Relaxed surfaces of Ba3YO4 (C2/m)

Miller indices refer to the conventional cell with roughly a = 12.7 Å, b = 3.7 Å, c = 6.6 Å, beta = 101.0°. A slab's termination, or an adsorbate's site, needn't be the most stable one. Unless it was free, the lattice is the bulk crystal's, which may come from another functional.

A (11-1) slab (12 Ba, 16 O and 4 Y atoms), relaxed in r2SCAN:
32
Lattice="6.5821 0 0 -2.2789 7.2053 0 0 0 28.4427" pbc="T T F"
Ba 0.724 4.1 7.044
O -0.474 5.35 8.795
O 0.386 2.47 8.862
Ba 4.179 7.099 8.956
Y 5.243 3.534 9.756
O 4.415 1.457 10.333
O 3.474 4.828 10.634
Ba 1.023 6.152 10.702
Ba 2.121 2.537 10.823
O -0.363 3.981 11.735
O -1.142 7.168 11.93
Ba 5.561 1.472 12.646
Y 4.372 5.174 12.636
O 3.408 3.121 13.317
O 2.544 6.306 13.605
Ba 2.33 0.478 14.225
Ba 1.189 4.15 14.218
O -1.304 5.528 14.838
O 0.111 1.508 15.125
Ba 4.54 3.156 15.797
Y 3.449 6.66 15.807
O 2.381 4.665 16.513
O 3.881 0.647 16.708
Ba 1.397 2.091 17.62
Ba 0.216 5.682 17.74
O 4.348 7.006 17.809
O -0.897 3.171 18.11
Y 4.857 1.094 18.687
Ba 3.642 4.735 19.486
O 3.132 2.158 19.581
O 1.713 6.484 19.648
Ba 2.794 0.528 21.399

A (31-1) slab (12 Ba, 16 O and 4 Y atoms), relaxed in r2SCAN:
32
Lattice="7.5571 0 0 3.7638 7.4863 0 0 0 24.284" pbc="T T F"
Ba 3.893 0.339 7.804
Ba 7.72 3.892 7.933
Ba 3.905 7.451 7.991
O 5.526 2.223 8.22
O 9.91 5.472 8.21
O 2.382 2.274 8.334
Y 3.971 3.894 8.436
O 5.644 5.597 8.504
O 4.105 4.019 10.631
O 7.411 4.034 10.647
O 4.129 7.369 10.656
Ba 5.777 1.919 10.816
Y 5.805 5.726 10.77
Ba 9.492 5.74 10.806
Ba 1.967 1.931 10.87
O 7.413 7.392 11.084
O 5.893 5.781 13.2
Ba 7.575 3.756 13.414
Ba 3.765 3.768 13.468
Ba 3.814 7.433 13.478
Y 7.5 7.447 13.514
O 2.131 1.653 13.637
O 9.177 5.804 13.628
O 5.437 1.668 13.653
O 3.898 0.09 15.78
Y 5.571 1.793 15.848
O 7.16 3.413 15.95
O 7.189 0.215 16.074
O 4.016 3.464 16.064
Ba 9.401 5.723 16.293
Ba 1.822 1.795 16.351
Ba 5.649 5.348 16.48

A (101) slab (12 Ba, 16 O and 4 Y atoms), relaxed in r2SCAN:
32
Lattice="3.6665 0 0 0 15.3828 0 0 0 24.4591" pbc="T T F"
Ba 1.833 13.516 7.662
Ba 1.833 9.601 7.985
Ba 1.833 5.718 8.095
O 0 0.337 8.31
O 0 3.384 8.339
O 0 7.679 8.444
O 0 11.82 8.358
Y 1.833 1.883 8.456
O 1.833 1.862 10.607
O 1.833 9.289 10.633
O 1.833 6.151 10.69
Y 0 7.722 10.704
Ba 0 3.873 10.913
Ba 0 11.531 10.894
Ba 0 15.229 10.964
O 1.833 13.31 11.492
O 0 7.807 12.967
Ba 1.833 1.861 13.546
Ba 1.833 5.888 13.495
Ba 1.833 9.585 13.565
O 0 11.828 13.826
Y 1.833 13.395 13.755
O 0 14.966 13.769
O 0 3.872 13.852
Y 0 3.851 16.003
O 1.833 13.437 16.015
O 1.833 2.35 16.12
O 1.833 5.397 16.149
O 1.833 9.297 16.101
Ba 0 0.016 16.365
Ba 0 11.515 16.474
Ba 0 7.601 16.797

A (001) slab (12 Ba, 16 O and 4 Y atoms), relaxed in r2SCAN with the first 10 atoms held:
32
Lattice="6.5821 0 0 2.0425 7.0429 0 0 0 28.754" pbc="T T F"
Ba 3.112 2.915 12.735
Ba 4.134 6.436 12.735
O 0.842 1.665 13.238
O 1.863 5.186 13.238
Ba 5.324 0.365 14.377
Ba 6.346 3.886 14.377
O 4.246 2.586 15.516
O 5.267 6.108 15.516
Ba 1.976 1.336 16.019
Ba 2.997 4.857 16.019
Ba 5.973 0.156 7.788
Ba 4.541 4.437 9.14
O 5.343 2.089 9.185
O 6.465 5.952 9.224
Ba 2.988 1.091 9.569
O 2.724 6.856 10.449
O 1.731 3.293 10.629
Y 6.408 1.953 11.137
Y 7.518 5.427 11.092
O 5.56 4.11 11.686
O 4.544 0.624 11.859
O 7.126 3.627 16.895
O 6.11 0.14 17.068
Y 5.262 2.298 17.617
Y 6.194 5.867 17.662
O 3.357 0.958 18.125
O 4.406 4.438 18.305
Ba 2.1 3.159 19.185
O 7.247 5.342 19.53
O 6.327 2.162 19.569
Ba 2.59 6.857 19.614
Ba 5.697 4.095 20.966

A (401) slab (12 Ba, 16 O and 4 Y atoms), relaxed in r2SCAN with the first 15 atoms held:
32
Lattice="3.6665 0 0 -1.8333 15.7398 0 0 0 27.643" pbc="T T F"
O 0 13.862 11.724
Ba 0 9.407 11.774
O 0 4.357 11.939
Ba 0 0 12.438
O 1.833 11.383 12.938
Ba 1.833 6.333 13.103
O 1.833 1.877 13.153
Y 0 12.703 13.739
O 0 7.788 14.325
Ba 0 3.332 14.375
O 1.833 14.022 14.54
Ba 1.833 9.665 15.04
O 1.833 5.309 15.539
Ba 1.833 0.259 15.704
O 0 11.543 15.754
Ba 0 2.488 8.165
O 1.833 4.005 9.129
Ba 0 6.081 9.701
Ba 1.833 12.88 10.329
O 0 1.849 10.484
O 1.833 7.577 10.884
Y 1.833 3.026 11.197
Y 0 6.636 16.281
O 0 1.845 16.928
O 1.833 7.838 16.968
Ba 1.833 12.803 17.149
O 0 14.813 17.886
Ba 1.833 3.699 18.011
O 0 5.789 18.427
Y 0 0.585 18.744
Ba 1.833 7.357 19.296
O 1.833 1.572 19.394

A (40-1) slab (12 Ba, 16 O and 4 Y atoms), relaxed in r2SCAN with the first 13 atoms held:
32
Lattice="3.6665 0 0 1.8333 13.4728 0 0 0 29.4859" pbc="T T F"
Ba 3.667 0.621 12.469
O 1.833 11.095 12.839
Y 1.833 8.802 13.223
O 1.833 6.509 13.608
Ba 1.833 3.51 13.978
O 1.833 0.977 14.735
Ba 3.667 11.735 14.743
O 3.667 9.021 14.751
Ba 3.667 6.488 15.508
O 3.667 3.49 15.878
Y 3.667 1.197 16.262
O 1.833 12.376 16.647
Ba 1.833 9.378 17.017
Ba 3.667 5.016 7.9
Ba 3.667 0.437 8.502
O 3.667 2.83 8.962
O 1.833 5.168 9.653
O 1.833 0.68 10.341
Y 1.833 2.998 10.346
Ba 3.667 10.915 10.935
Ba 3.667 6.112 11.505
O 3.667 3.281 11.865
O 3.667 8.631 11.864
O 1.833 6.799 17.546
O 1.833 1.316 17.631
Ba 1.833 3.964 17.995
O 3.667 9.418 18.601
Ba 3.667 12.465 18.56
Y 3.667 7.292 19.324
O 3.667 4.895 19.77
O 1.833 7.171 20.55
Ba 1.833 5.025 21.483

A (40-1) slab (18 Ba, 24 O and 6 Y atoms), relaxed in r2SCAN with the first 13 atoms held:
48
Lattice="3.6665 0 0 1.8333 13.4728 0 0 0 35.5641" pbc="T T F"
Ba 3.667 6.488 15.508
O 3.667 3.49 15.878
Y 3.667 1.197 16.262
O 1.833 12.376 16.647
Ba 1.833 9.378 17.017
O 1.833 1.416 17.79
Ba 1.833 4.13 17.782
O 1.833 6.845 17.774
Ba 3.667 12.356 18.547
O 3.667 9.357 18.917
Y 3.667 7.064 19.302
O 3.667 4.771 19.686
Ba 3.667 1.772 20.056
Ba 3.667 5.033 7.9
Ba 3.667 0.458 8.459
O 3.667 2.834 8.957
O 1.833 5.163 9.638
O 1.833 0.682 10.323
Y 1.833 3.01 10.339
Ba 3.667 10.836 10.907
Ba 3.667 6.15 11.506
O 3.667 3.265 11.859
O 3.667 8.642 11.986
Ba 3.667 0.577 12.4
O 1.833 11.112 12.732
Y 1.833 8.812 13.329
O 1.833 6.502 13.517
Ba 1.833 3.547 13.975
O 1.833 0.98 14.716
Ba 3.667 11.782 14.723
O 3.667 9.051 14.888
O 1.833 12.694 20.704
O 1.833 7.286 20.765
Ba 1.833 10.001 20.807
Ba 1.833 4.721 21.658
O 1.833 1.807 22.06
Y 3.667 12.958 22.33
O 3.667 10.652 22.903
Ba 3.667 7.749 23.021
O 3.667 5.167 23.613
O 1.833 13.092 23.643
Ba 3.667 2.235 24.123
O 1.833 7.816 24.62
Ba 1.833 10.749 24.698
Y 1.833 5.678 25.369
O 1.833 3.291 25.854
O 3.667 5.586 26.598
Ba 3.667 3.449 27.559

A (310) slab (24 Ba, 32 O and 8 Y atoms), relaxed in r2SCAN:
64
Lattice="8.3792 0 0 -1.9759 13.0676 0 0 0 26.7686" pbc="T T F"
Ba -1.68 11.59 6.987
Ba 3.737 4.2 7.896
Ba 2.576 10.71 7.85
O 0.326 11.308 8.288
O 1.594 4.771 8.466
O 6.025 10.316 9.048
O 6.9 3.664 9.321
Y 0.597 3.214 9.52
Ba 5.75 1.608 9.585
Ba 4.769 8.264 9.701
Y -0.286 9.729 9.72
O 3.27 2.674 10.013
O 2.034 9.323 9.982
Ba 1.447 6.622 10.095
Ba 2.432 0.229 10.205
O -0.06 1.209 10.543
O -1.16 7.837 10.503
Ba 6.307 5.274 11.119
O 3.762 5.838 11.097
Ba 5.305 11.831 11.091
O 2.748 12.323 11.163
O 0.862 4.266 11.493
O -0.159 10.821 11.59
Y 3.169 3.724 11.997
Y 2.167 10.279 12.066
O 4.37 9.75 12.512
O 5.395 3.246 12.605
Ba -0.266 2.252 12.846
O 2.334 1.798 13.022
Ba -1.24 8.689 12.956
O 1.336 8.366 13.108
Ba 4.838 0.761 13.387
Ba 3.8 7.228 13.382
O 6.305 6.192 13.747
O 5.326 12.691 13.66
Ba -0.477 12.367 13.813
Ba 0.526 5.737 13.923
O 3.243 4.743 14.164
O 2.293 11.306 14.256
Y 4.495 10.778 14.703
Y 5.47 4.265 14.772
O 6.821 10.236 15.179
O 7.776 3.724 15.275
Ba 2.332 2.715 15.649
O 3.915 8.734 15.605
O 4.877 2.151 15.672
Ba 1.358 9.226 15.677
O 0.319 6.781 16.226
O 1.419 0.153 16.266
Ba 6.207 7.76 16.563
Ba 7.191 1.368 16.673
O 5.368 5.316 16.756
O 4.629 11.734 16.787
Y -1.431 11.328 17.048
Ba 1.894 12.793 17.068
Y -0.337 4.775 17.248
Ba 2.889 6.381 17.183
O 1.738 4.326 17.448
O 0.637 10.741 17.721
O 7.045 3.219 18.302
O 6.336 9.749 18.481
Ba 4.902 3.79 18.873
Ba 4.087 10.347 18.918
Ba -0.036 9.467 19.782

A (511) slab (18 Ba, 24 O and 6 Y atoms), relaxed in r2SCAN:
48
Lattice="7.5571 0 0 -3.3519 10.6184 0 0 0 28.8741" pbc="T T F"
Ba 5.221 0.185 7.899
O 0.982 8.595 8.272
Ba -1.338 8.655 8.716
Ba 2.067 2.54 9.704
O 2.279 0.109 10.146
Y 2.01 7.989 10.08
O 2.039 5.765 10.229
O 2.09 10.321 10.285
Ba 3.998 5.252 11.401
Ba 0.031 0.015 11.459
Ba 0.108 5.126 11.501
O 3.856 7.882 11.529
O 0.467 8.247 11.642
Y 3.797 0.028 11.739
O 3.591 2.398 11.906
O 0.535 2.647 11.891
Ba -1.579 7.906 13.322
Ba 5.776 2.601 13.365
O 2.103 0.192 13.482
Y 2.037 2.619 13.541
O 2.124 10.529 13.46
Ba 2.196 7.829 13.602
O 1.918 4.991 13.655
O -1.502 5.275 13.694
O 3.722 2.536 15.18
O 0.303 2.82 15.219
Y 0.184 5.192 15.334
Ba -3.328 10.6 15.272
O 0.118 7.619 15.392
O 4.301 7.9 15.414
Ba 4.001 5.21 15.509
Ba 0.447 10.524 15.552
O 1.685 5.163 16.983
O -1.371 5.413 16.968
Y -1.577 7.783 17.135
O -1.598 10.182 17.232
O 2.57 10.547 17.345
Ba 2.113 2.685 17.373
Ba 2.19 7.796 17.415
Ba 5.779 2.559 17.473
O 0.182 2.045 18.645
O 4.336 8.108 18.589
O -0.058 7.701 18.728
Y -3.142 10.44 18.794
Ba 0.153 5.271 19.17
Ba 0.206 9.775 20.158
O -2.113 9.834 20.602
Ba 4.556 7.626 20.975

A (201) slab (9 Ba, 12 O and 3 Y atoms), relaxed in r2SCAN with the first 8 atoms held:
24
Lattice="3.6665 0 0 -1.8333 10.0093 0 0 0 27.462" pbc="T T F"
O 1.833 5.932 11.991
Y 0 7.414 12.422
O 1.833 8.897 12.852
Ba 1.833 1.099 13.463
O 0 2.821 14.265
Ba 1.833 4.82 14.467
O 0 6.818 14.669
Ba 1.833 8.541 15.471
O 0 1.547 8.217
Y 1.833 2.652 8.626
O 0 4.323 9.035
Ba 1.833 6.296 9.292
O 0 7.935 10.228
Ba 1.833 9.914 10.16
O 1.833 1.944 10.709
Ba 0 3.763 11.554
O 1.833 0.709 16.158
Y 0 2.214 16.545
O 1.833 3.663 17.065
Ba 0 5.951 17.673
O 1.833 7.811 17.949
O 0 1.574 18.72
Ba 0 9.526 18.725
Ba 1.833 2.961 19.739
